Relaxed surfaces of TeIn3 (R-3m)

Miller indices refer to the conventional cell with roughly a = 4.3 Å, c = 21.6 Å. A slab's termination, or an adsorbate's site, needn't be the most stable one. Unless it was free, the lattice is the bulk crystal's, which may come from another functional.

A (0001) slab (12 In and 4 Te atoms), relaxed in r2SCAN+rVV10 with the first 6 atoms held:
16
Lattice="4.1473 0 0 0 7.1833 0 0 0 29.7941" pbc="T T F"
In 0 0 12.96
In 2.074 3.592 12.96
In 0 2.394 14.897
In 2.074 5.986 14.897
Te 2.074 1.197 16.824
Te 0 4.789 16.824
In 0 0.049 7.229
Te 0 2.427 9.232
Te 2.074 5.963 9.196
In 2.074 1.212 10.879
In 0 4.785 10.981
In 2.074 3.603 18.701
In 0 0.009 18.775
In 2.074 6.144 20.863
In 2.074 1.841 21.292
In 0 4.011 21.282
